Relaxed structures: Fm-3m VH2(111) on P63/mcm Sc5Ge3(10-10)

12 cells of VH2(111) on 2 of Sc5Ge3(10-10), with [10-1] along [0001]; the film is strained by +3.2% and −0.4% in the plane and −0.8% along its normal. The learned potential PET-MAD placed the film on the substrate, for up to three pairs of terminations. DFT then relaxed up to 6 Å on each side of the interface, with the rest of the substrate held and the rest of the film rigid, and the same atoms of each slab alone.

The interface (24 Ge, 96 H, 40 Sc and 48 V atoms), relaxed in r2SCAN+rVV10:
208
Lattice="5.8889 0 0 0 15.8523 0 0 0 35.84" pbc="T T F"
Sc 4.408 2.246 6.926
Sc 1.474 5.685 6.931
Sc 4.408 10.172 6.926
Sc 1.474 13.611 6.931
Ge 1.47 2.982 7.028
Ge 4.42 4.944 7.034
Ge 1.47 10.909 7.028
Ge 4.42 12.87 7.034
Sc 1.47 0.973 8.662
Sc 4.415 6.955 8.662
Sc 1.47 8.899 8.662
Sc 4.415 14.881 8.662
Sc 0.001 3.963 9.277
Sc 2.945 3.964 9.277
Sc 0.001 11.889 9.277
Sc 2.945 11.89 9.277
Ge 4.42 1.541 9.587
Ge 1.476 6.386 9.592
Ge 4.42 9.467 9.587
Ge 1.476 14.312 9.592
Ge 1.475 2.403 11.141
Ge 4.419 5.523 11.144
Ge 1.475 10.329 11.141
Ge 4.419 13.45 11.144
Sc 0.002 0 11.528
Sc 2.946 0.001 11.53
Sc 0.002 7.926 11.528
Sc 2.946 7.927 11.53
Sc 4.417 3.008 12.154
Sc 1.472 4.918 12.154
Sc 4.417 10.935 12.154
Sc 1.472 12.844 12.154
Ge 4.417 0.846 13.807
Sc 1.472 2.054 13.807
Sc 4.417 5.872 13.807
Ge 1.472 7.08 13.807
Ge 4.417 8.772 13.807
Sc 1.472 9.98 13.807
Sc 4.417 13.799 13.807
Ge 1.472 15.006 13.807
Sc 4.418 2.999 15.483
Sc 1.456 4.935 15.48
Sc 4.417 10.925 15.482
Sc 1.489 12.862 15.482
Sc 2.98 0.019 16.114
Sc 2.914 7.901 16.089
Sc 5.855 7.945 16.114
Sc 0.031 15.827 16.09
Ge 1.455 2.44 16.461
Ge 4.396 5.497 16.485
Ge 1.491 10.367 16.461
Ge 4.438 13.423 16.485
Ge 4.457 1.573 18
Ge 1.372 6.369 18.017
Ge 4.379 9.499 17.998
Ge 1.577 14.295 18.022
Sc 5.849 3.959 18.42
Sc 2.987 11.882 18.421
Sc 2.914 3.935 18.477
Sc 0.033 11.86 18.477
Sc 1.467 1.026 18.804
Sc 1.48 8.95 18.804
Sc 4.258 6.915 18.884
Sc 4.577 14.838 18.884
H 0.725 3.311 20.216
H 2.229 11.237 20.22
H 2.517 5.941 20.31
H 0.437 13.865 20.31
H 5.056 0.463 20.38
H 3.598 3.337 20.366
H 3.792 8.388 20.385
H 5.244 11.262 20.367
H 5.243 6.039 20.455
H 3.6 13.968 20.459
H 2.083 0.668 20.63
H 0.873 8.592 20.631
V 5.105 2.325 20.914
V 3.738 10.251 20.914
V 0.849 5.096 21.014
V 2.103 13.024 21.014
V 2.067 2.502 21.127
V 3.838 5.03 21.11
V 0.884 10.427 21.127
V 5.004 12.955 21.111
V 2.357 7.601 21.211
V 0.598 15.525 21.209
V 5.292 7.76 21.309
V 3.557 15.695 21.308
H 5.273 4.085 21.613
H 3.568 12.011 21.613
H 0.638 1.484 21.675
H 3.609 1.598 21.652
H 2.271 4.216 21.673
H 0.852 6.765 21.703
H 2.315 9.411 21.675
H 5.234 9.519 21.652
H 0.682 12.142 21.673
H 2.107 14.695 21.702
H 3.832 6.747 21.767
H 5.011 14.675 21.766
H 5.145 2.388 22.811
H 3.696 10.315 22.81
H 2.205 2.4 22.933
H 0.758 5.029 22.859
H 3.717 5.018 22.924
H 0.747 10.327 22.933
H 5.124 12.944 22.924
H 2.194 12.956 22.858
H 2.239 7.683 22.982
H 5.171 7.673 23.049
H 0.714 15.609 22.98
H 3.669 15.598 23.048
V 0.721 1.51 23.487
V 3.696 1.508 23.502
V 2.223 4.136 23.477
V 5.181 4.113 23.46
V 0.764 6.758 23.527
V 3.698 6.762 23.522
V 2.232 9.436 23.487
V 5.145 9.436 23.502
V 3.66 12.039 23.46
V 0.73 12.063 23.477
V 2.188 14.684 23.527
V 5.144 14.688 23.522
H 2.201 0.609 24.083
H 5.154 0.604 24.084
H 0.75 3.245 24.067
H 3.699 3.253 24.064
H 2.227 5.863 24.075
H 5.176 5.853 24.078
H 0.751 8.536 24.084
H 3.687 8.531 24.084
H 2.202 11.172 24.067
H 5.142 11.181 24.064
H 0.724 13.789 24.075
H 3.665 13.779 24.078
H 0.739 1.512 25.309
H 3.684 1.512 25.309
H 2.212 4.154 25.309
H 5.156 4.154 25.309
H 0.739 6.796 25.309
H 3.684 6.796 25.309
H 2.212 9.438 25.309
H 5.156 9.438 25.309
H 0.739 12.08 25.309
H 3.684 12.08 25.309
H 2.212 14.722 25.309
H 5.156 14.722 25.309
V 2.212 0.616 25.881
V 5.156 0.616 25.881
V 0.74 3.258 25.881
V 3.684 3.258 25.881
V 2.212 5.9 25.881
V 5.156 5.9 25.881
V 0.74 8.542 25.881
V 3.684 8.542 25.881
V 2.212 11.184 25.881
V 5.156 11.184 25.881
V 0.74 13.826 25.881
V 3.684 13.826 25.881
H 2.212 2.357 26.471
H 5.157 2.357 26.471
H 0.74 4.999 26.471
H 3.684 4.999 26.471
H 2.212 7.641 26.471
H 5.157 7.641 26.471
H 0.74 10.283 26.471
H 3.684 10.283 26.471
H 2.212 12.925 26.471
H 5.157 12.925 26.471
H 0.74 15.567 26.471
H 3.684 15.567 26.471
H 2.214 0.606 27.709
H 5.158 0.606 27.709
H 0.742 3.248 27.709
H 3.686 3.248 27.709
H 2.214 5.89 27.709
H 5.158 5.89 27.709
H 0.742 8.532 27.709
H 3.686 8.532 27.709
H 2.214 11.174 27.709
H 5.158 11.174 27.709
H 0.742 13.816 27.709
H 3.686 13.816 27.709
V 2.216 2.341 28.214
V 5.16 2.341 28.214
V 0.744 4.983 28.214
V 3.688 4.983 28.214
V 2.216 7.625 28.214
V 5.16 7.625 28.214
V 0.744 10.267 28.214
V 3.688 10.267 28.214
V 2.216 12.909 28.214
V 5.16 12.909 28.214
V 0.744 15.551 28.214
V 3.688 15.551 28.214
H 0.743 1.459 28.965
H 3.687 1.459 28.965
H 2.215 4.101 28.965
H 5.16 4.101 28.965
H 0.743 6.743 28.965
H 3.687 6.743 28.965
H 2.215 9.385 28.965
H 5.16 9.385 28.965
H 0.743 12.027 28.965
H 3.687 12.027 28.965
H 2.215 14.669 28.965
H 5.16 14.669 28.965

The strained slab of Fm-3m VH2(111) alone (96 H and 48 V atoms), relaxed in r2SCAN+rVV10:
144
Lattice="5.8889 0 0 0 15.8523 0 0 0 21.6" pbc="T T F"
H 2.215 0.623 6.487
H 5.159 0.623 6.487
H 0.743 3.265 6.487
H 3.687 3.265 6.488
H 2.215 5.907 6.487
H 5.159 5.907 6.487
H 0.743 8.549 6.487
H 3.687 8.549 6.487
H 2.215 11.191 6.488
H 5.159 11.191 6.488
H 0.743 13.833 6.487
H 3.687 13.833 6.487
V 2.215 2.374 7.286
V 5.16 2.373 7.286
V 0.743 5.016 7.286
V 3.687 5.016 7.286
V 2.215 7.658 7.286
V 5.159 7.658 7.286
V 0.743 10.3 7.286
V 3.687 10.3 7.286
V 2.215 12.942 7.286
V 5.159 12.942 7.286
V 0.743 15.584 7.286
V 3.687 15.584 7.286
H 0.743 1.469 7.78
H 3.687 1.469 7.78
H 2.215 4.111 7.78
H 5.159 4.111 7.78
H 0.742 6.753 7.78
H 3.687 6.753 7.78
H 2.215 9.395 7.78
H 5.159 9.395 7.78
H 0.743 12.037 7.78
H 3.687 12.037 7.78
H 2.215 14.679 7.78
H 5.159 14.679 7.78
H 2.213 2.384 9.03
H 5.158 2.384 9.03
H 0.741 5.027 9.03
H 3.686 5.027 9.03
H 2.213 7.668 9.03
H 5.158 7.668 9.03
H 0.741 10.311 9.03
H 3.686 10.311 9.03
H 2.213 12.953 9.03
H 5.158 12.953 9.03
H 0.741 15.595 9.03
H 3.685 15.595 9.03
V 0.741 1.482 9.603
V 3.685 1.482 9.603
V 2.213 4.124 9.603
V 5.157 4.124 9.603
V 0.741 6.766 9.603
V 3.685 6.766 9.603
V 2.213 9.408 9.603
V 5.157 9.408 9.603
V 0.741 12.05 9.603
V 3.685 12.05 9.603
V 2.213 14.692 9.603
V 5.157 14.692 9.603
H 2.213 0.588 10.18
H 5.157 0.588 10.18
H 0.741 3.23 10.18
H 3.685 3.23 10.18
H 2.213 5.872 10.18
H 5.157 5.872 10.18
H 0.741 8.514 10.18
H 3.685 8.514 10.18
H 2.213 11.156 10.18
H 5.157 11.156 10.18
H 0.741 13.798 10.18
H 3.685 13.798 10.18
H 0.74 1.506 11.416
H 3.685 1.506 11.416
H 2.212 4.149 11.416
H 5.157 4.149 11.416
H 0.74 6.791 11.416
H 3.685 6.791 11.416
H 2.212 9.433 11.416
H 5.157 9.433 11.416
H 0.74 12.075 11.416
H 3.685 12.075 11.416
H 2.212 14.717 11.416
H 5.157 14.717 11.416
V 2.213 0.61 11.988
V 5.157 0.61 11.988
V 0.74 3.252 11.988
V 3.685 3.252 11.988
V 2.213 5.894 11.988
V 5.157 5.894 11.988
V 0.74 8.536 11.988
V 3.685 8.536 11.988
V 2.213 11.178 11.988
V 5.157 11.178 11.988
V 0.74 13.82 11.988
V 3.685 13.82 11.988
H 2.213 2.352 12.578
H 5.158 2.352 12.578
H 0.741 4.994 12.578
H 3.685 4.994 12.578
H 2.213 7.636 12.578
H 5.158 7.636 12.578
H 0.741 10.278 12.578
H 3.685 10.278 12.578
H 2.213 12.92 12.578
H 5.158 12.92 12.578
H 0.741 15.562 12.578
H 3.685 15.562 12.578
H 2.215 0.6 13.816
H 5.159 0.6 13.816
H 0.743 3.242 13.816
H 3.687 3.242 13.816
H 2.215 5.884 13.816
H 5.159 5.884 13.816
H 0.743 8.526 13.816
H 3.687 8.526 13.816
H 2.215 11.168 13.816
H 5.159 11.168 13.816
H 0.743 13.81 13.816
H 3.687 13.81 13.816
V 2.217 2.336 14.321
V 5.161 2.336 14.321
V 0.745 4.978 14.321
V 3.689 4.978 14.321
V 2.217 7.62 14.321
V 5.161 7.62 14.321
V 0.745 10.262 14.321
V 3.689 10.262 14.321
V 2.217 12.904 14.321
V 5.161 12.904 14.321
V 0.745 15.546 14.321
V 3.689 15.546 14.321
H 0.744 1.454 15.072
H 3.688 1.454 15.072
H 2.216 4.096 15.072
H 5.16 4.096 15.072
H 0.744 6.738 15.072
H 3.688 6.738 15.072
H 2.216 9.38 15.072
H 5.16 9.38 15.072
H 0.744 12.022 15.072
H 3.688 12.022 15.072
H 2.216 14.664 15.072
H 5.16 14.664 15.072

The interface (24 Ge, 96 H, 40 Sc and 48 V atoms), relaxed in r2SCAN+rVV10:
208
Lattice="5.8889 0 0 0 15.8523 0 0 0 35.84" pbc="T T F"
Ge 1.477 2.271 6.896
Ge 4.425 5.652 6.898
Ge 1.477 10.198 6.896
Ge 4.425 13.578 6.898
Sc -0.001 0.003 7.337
Sc -0.001 7.929 7.337
Sc 2.945 7.922 7.336
Sc 2.945 15.848 7.336
Sc 4.407 3.044 7.75
Sc 1.461 4.881 7.743
Sc 4.407 10.97 7.75
Sc 1.461 12.807 7.743
Ge 4.414 0.907 9.563
Sc 1.468 2.044 9.563
Sc 4.416 5.883 9.565
Ge 1.469 7.018 9.562
Ge 4.414 8.834 9.563
Sc 1.468 9.97 9.563
Sc 4.416 13.809 9.565
Ge 1.469 14.944 9.562
Sc 4.412 3.022 11.216
Sc 1.472 4.904 11.216
Sc 4.412 10.948 11.216
Sc 1.472 12.83 11.216
Sc 0 0 11.831
Sc 2.945 0 11.831
Sc 0 7.926 11.831
Sc 2.945 7.926 11.831
Ge 1.472 2.405 12.243
Ge 4.417 5.522 12.243
Ge 1.472 10.331 12.243
Ge 4.417 13.448 12.243
Ge 4.417 1.559 13.708
Ge 1.472 6.368 13.708
Ge 4.417 9.485 13.708
Ge 1.472 14.294 13.708
Sc 0 3.963 14.119
Sc 2.945 3.963 14.119
Sc 0 11.889 14.119
Sc 2.945 11.889 14.119
Sc 4.416 6.968 14.743
Sc 1.472 8.883 14.744
Sc 1.472 0.969 14.776
Sc 4.417 14.892 14.761
Sc 4.416 9.816 16.349
Sc 4.417 1.936 16.394
Ge 1.471 3.109 16.434
Ge 4.417 4.829 16.375
Sc 1.471 6.041 16.357
Ge 1.472 11.037 16.357
Ge 4.416 12.76 16.41
Sc 1.472 13.952 16.41
Sc 4.415 6.913 18.184
Sc 1.471 8.99 18.206
Sc 1.475 1.084 18.437
Sc 4.42 14.774 18.351
Sc 0.008 11.791 18.611
Sc 2.935 11.791 18.612
Sc 2.947 4.095 18.664
Sc 5.886 4.094 18.667
Ge 1.47 6.495 18.936
Ge 4.413 1.655 18.996
Ge 4.416 9.426 18.966
Ge 1.468 14.199 19.09
H 1.464 3.532 20.234
H 4.41 3.679 20.318
H 0.148 0.858 20.441
H 2.774 0.858 20.438
H 3.011 6.033 20.405
H 5.808 6.033 20.401
H 1.466 8.896 20.354
H 4.408 14.283 20.385
H 2.943 11.539 20.578
H 5.878 11.539 20.578
V 2.942 7.892 20.96
V 5.877 7.894 20.96
H 4.409 8.837 20.958
V 4.407 0.137 21.139
V 0.025 2.603 21.084
V 2.9 2.604 21.082
V 1.466 10.594 21.105
V 2.932 13.322 21.112
V 5.885 13.322 21.111
V 1.465 5.232 21.164
V 4.411 5.264 21.156
V 4.41 10.618 21.206
V 1.462 15.771 21.189
H 4.41 7 21.621
H 1.463 1.716 21.721
H 4.407 1.831 21.72
H 2.936 4.328 21.713
H 5.883 4.328 21.714
H 1.465 7.006 21.655
H 0.023 9.65 21.65
H 2.909 9.649 21.651
H 1.465 12.311 21.675
H 4.409 12.404 21.707
H 1.464 14.114 21.74
H 3.027 15.043 21.683
H 5.787 15.043 21.683
H 2.933 7.932 22.821
H 5.885 7.932 22.821
H 4.408 0.022 22.939
H 2.931 2.658 22.914
H 5.885 2.658 22.916
H 1.464 5.292 22.947
H 4.408 5.296 22.943
H 1.464 10.569 22.907
H 2.952 13.208 22.922
H 5.864 13.208 22.922
H 1.463 0.028 22.976
H 4.408 10.568 22.971
V 1.464 1.767 23.507
V 4.408 1.757 23.5
V 2.934 4.391 23.497
V 5.882 4.391 23.497
V 1.464 7.033 23.468
V 4.409 7.052 23.451
V 2.931 9.666 23.472
V 5.886 9.666 23.472
V 1.464 12.309 23.486
V 4.409 12.313 23.503
V 2.942 14.96 23.499
V 5.874 14.96 23.499
H 2.937 0.864 24.074
H 5.879 0.864 24.074
H 1.464 3.507 24.075
H 4.408 3.503 24.069
H 2.94 6.156 24.066
H 5.877 6.156 24.066
H 1.464 8.774 24.052
H 4.408 8.782 24.052
H 2.931 11.414 24.073
H 5.885 11.414 24.073
H 1.463 14.062 24.075
H 4.408 14.065 24.068
H 1.464 1.782 25.303
H 4.408 1.782 25.303
H 2.936 4.424 25.303
H 5.88 4.424 25.303
H 1.464 7.066 25.303
H 4.408 7.066 25.303
H 2.936 9.708 25.303
H 5.88 9.708 25.303
H 1.464 12.35 25.303
H 4.408 12.35 25.303
H 2.936 14.992 25.303
H 5.88 14.992 25.303
V 2.936 0.886 25.875
V 5.88 0.886 25.875
V 1.464 3.528 25.875
V 4.408 3.528 25.875
V 2.936 6.17 25.875
V 5.88 6.17 25.875
V 1.464 8.812 25.875
V 4.408 8.812 25.875
V 2.936 11.454 25.875
V 5.88 11.454 25.875
V 1.464 14.096 25.875
V 4.408 14.096 25.875
H 2.936 2.627 26.465
H 5.881 2.627 26.465
H 1.464 5.269 26.465
H 4.409 5.269 26.465
H 2.936 7.911 26.465
H 5.881 7.911 26.465
H 1.464 10.553 26.465
H 4.409 10.553 26.465
H 2.936 13.195 26.465
H 5.881 13.195 26.465
H 1.464 15.837 26.465
H 4.409 15.837 26.465
H 2.938 0.876 27.703
H 5.882 0.876 27.703
H 1.466 3.518 27.703
H 4.41 3.518 27.703
H 2.938 6.16 27.703
H 5.882 6.16 27.703
H 1.466 8.802 27.703
H 4.41 8.802 27.703
H 2.938 11.444 27.703
H 5.882 11.444 27.703
H 1.466 14.086 27.703
H 4.41 14.086 27.703
V 2.94 2.611 28.208
V 5.885 2.611 28.208
V 1.468 5.253 28.208
V 4.412 5.253 28.208
V 2.94 7.895 28.208
V 5.885 7.895 28.208
V 1.468 10.537 28.208
V 4.412 10.537 28.208
V 2.94 13.179 28.208
V 5.885 13.179 28.208
V 1.468 15.821 28.208
V 4.412 15.821 28.208
H 1.467 1.729 28.959
H 4.412 1.729 28.959
H 2.939 4.371 28.959
H 5.884 4.371 28.959
H 1.467 7.013 28.959
H 4.412 7.013 28.959
H 2.939 9.655 28.959
H 5.884 9.655 28.959
H 1.467 12.297 28.959
H 4.412 12.297 28.959
H 2.939 14.939 28.959
H 5.884 14.939 28.959

The interface (24 Ge, 96 H, 40 Sc and 48 V atoms), relaxed in r2SCAN+rVV10:
208
Lattice="5.8889 0 0 0 15.8523 0 0 0 35.84" pbc="T T F"
Sc 1.471 1.072 6.927
Sc 4.415 6.857 6.928
Sc 1.471 8.998 6.927
Sc 4.415 14.783 6.928
Sc 0.004 3.963 7.46
Sc 2.945 3.964 7.457
Sc 0.004 11.889 7.46
Sc 2.945 11.89 7.457
Ge 4.421 1.539 7.593
Ge 1.474 6.387 7.598
Ge 4.421 9.465 7.593
Ge 1.474 14.313 7.598
Ge 1.476 2.418 9.304
Ge 4.419 5.509 9.306
Ge 1.476 10.344 9.304
Ge 4.419 13.435 9.306
Sc 0 0.002 9.664
Sc 2.945 0.001 9.666
Sc 0 7.928 9.664
Sc 2.945 7.927 9.666
Sc 4.415 2.99 10.31
Sc 1.472 4.936 10.31
Sc 4.415 10.916 10.31
Sc 1.472 12.863 10.31
Ge 4.417 0.846 11.954
Sc 1.472 2.054 11.954
Sc 4.417 5.872 11.954
Ge 1.472 7.08 11.954
Ge 4.417 8.772 11.954
Sc 1.472 9.98 11.954
Sc 4.417 13.799 11.954
Ge 1.472 15.006 11.954
Sc 4.417 3.008 13.608
Sc 1.472 4.918 13.608
Sc 4.417 10.935 13.608
Sc 1.472 12.844 13.608
Sc 2.943 7.932 14.236
Sc 5.888 7.932 14.235
Sc 0 15.85 14.226
Sc 2.943 15.85 14.225
Ge 1.472 2.408 14.626
Ge 4.416 5.529 14.631
Ge 4.414 13.439 14.648
Ge 1.469 10.342 14.655
Ge 4.415 1.531 16.135
Ge 1.47 6.404 16.157
Ge 4.415 9.466 16.174
Ge 1.471 14.331 16.185
Sc 0.001 3.975 16.454
Sc 2.942 3.978 16.453
Sc 2.943 11.897 16.537
Sc 5.884 11.899 16.538
Sc 1.471 1.014 17.051
Sc 4.413 6.944 17.075
Sc 1.467 8.91 17.099
Sc 4.415 14.869 17.072
Sc 4.415 2.239 18.748
Ge 1.472 2.902 18.816
Ge 4.41 5.028 18.81
Sc 1.467 5.672 18.811
Sc 4.41 10.084 18.831
Ge 1.466 10.923 18.797
Ge 4.412 12.874 18.841
Sc 1.473 13.744 18.847
H 1.46 7.39 20.148
H 0.107 15.402 20.226
H 2.805 15.398 20.218
H 4.405 7.581 20.322
H 3.103 10.019 20.446
H 5.712 10.019 20.446
H 0.096 4.856 20.469
H 2.82 4.859 20.469
H 1.46 12.941 20.643
H 1.454 2.223 20.743
H 4.402 2.238 20.659
V 1.462 9.223 20.904
V 4.403 14.553 20.925
V 2.971 6.605 21.014
V 5.837 6.602 21.014
V 2.958 11.891 20.97
V 5.852 11.892 20.971
V 0.02 1.296 21.093
V 2.892 1.3 21.085
H 4.404 12.809 21.108
V 1.458 3.956 21.213
V 4.404 4.015 21.19
V 4.408 9.134 21.293
V 1.459 14.675 21.292
H 4.398 0.384 21.613
H 0.066 8.304 21.635
H 2.858 8.307 21.635
H 1.46 10.958 21.601
H 2.931 13.701 21.64
H 5.876 13.702 21.639
H 1.459 0.493 21.689
H 2.946 3.052 21.701
H 5.858 3.052 21.702
H 4.403 5.746 21.661
H 1.459 5.758 21.675
H 4.405 10.934 21.657
H 1.458 9.257 22.782
H 2.925 11.897 22.808
H 5.88 11.897 22.809
H 4.402 14.522 22.81
H 2.95 1.34 22.89
H 5.851 1.34 22.894
H 2.918 6.628 22.854
H 5.885 6.628 22.852
H 1.456 3.971 22.987
H 4.401 3.981 22.967
H 4.401 9.272 23.026
H 1.457 14.519 23.025
V 1.458 5.735 23.445
V 1.458 10.99 23.426
V 4.402 11.025 23.448
V 1.456 0.447 23.474
V 4.4 0.413 23.454
V 2.935 3.072 23.495
V 5.867 3.072 23.496
V 4.401 5.737 23.46
V 0.007 8.363 23.476
V 2.906 8.362 23.476
V 2.947 13.62 23.452
V 5.856 13.62 23.452
H 1.456 2.179 24.044
H 4.401 2.16 24.045
H 1.456 7.464 24.036
H 4.401 7.479 24.046
H 2.922 10.122 24.041
H 5.881 10.122 24.042
H 1.457 12.73 24.04
H 4.402 12.742 24.037
H 2.933 15.375 24.044
H 5.868 15.375 24.045
H 2.93 4.841 24.052
H 5.872 4.842 24.052
H 1.456 0.457 25.279
H 4.401 0.457 25.279
H 2.928 3.099 25.279
H 5.873 3.099 25.279
H 1.456 5.741 25.279
H 4.401 5.741 25.279
H 2.928 8.383 25.279
H 5.873 8.383 25.279
H 1.456 11.025 25.279
H 4.401 11.025 25.279
H 2.928 13.667 25.279
H 5.873 13.667 25.279
V 1.456 2.202 25.851
V 4.401 2.202 25.851
V 2.929 4.844 25.851
V 5.873 4.844 25.851
V 1.456 7.486 25.851
V 4.401 7.486 25.851
V 2.929 10.128 25.851
V 5.873 10.128 25.851
V 1.456 12.771 25.851
V 4.401 12.771 25.851
V 2.929 15.412 25.851
V 5.873 15.412 25.851
H 2.929 1.302 26.441
H 5.873 1.302 26.441
H 1.457 3.944 26.441
H 4.401 3.944 26.441
H 2.929 6.586 26.441
H 5.873 6.586 26.441
H 1.457 9.228 26.441
H 4.401 9.228 26.441
H 2.929 11.87 26.441
H 5.873 11.87 26.441
H 1.457 14.512 26.441
H 4.401 14.512 26.441
H 1.458 2.192 27.679
H 4.403 2.192 27.679
H 2.93 4.834 27.679
H 5.875 4.834 27.679
H 1.458 7.476 27.679
H 4.403 7.476 27.679
H 2.93 10.118 27.679
H 5.875 10.118 27.679
H 1.458 12.76 27.679
H 4.403 12.76 27.679
H 2.93 15.402 27.679
H 5.875 15.402 27.679
V 2.933 1.286 28.184
V 5.877 1.286 28.184
V 1.461 3.928 28.184
V 4.405 3.928 28.184
V 2.933 6.57 28.184
V 5.877 6.57 28.184
V 1.461 9.212 28.184
V 4.405 9.212 28.184
V 2.933 11.854 28.184
V 5.877 11.854 28.184
V 1.461 14.496 28.184
V 4.405 14.496 28.184
H 1.46 0.404 28.934
H 4.404 0.404 28.934
H 2.932 3.046 28.934
H 5.876 3.046 28.934
H 1.46 5.688 28.934
H 4.404 5.688 28.934
H 2.932 8.33 28.934
H 5.876 8.33 28.934
H 1.46 10.972 28.934
H 4.404 10.972 28.934
H 2.932 13.614 28.934
H 5.876 13.614 28.934
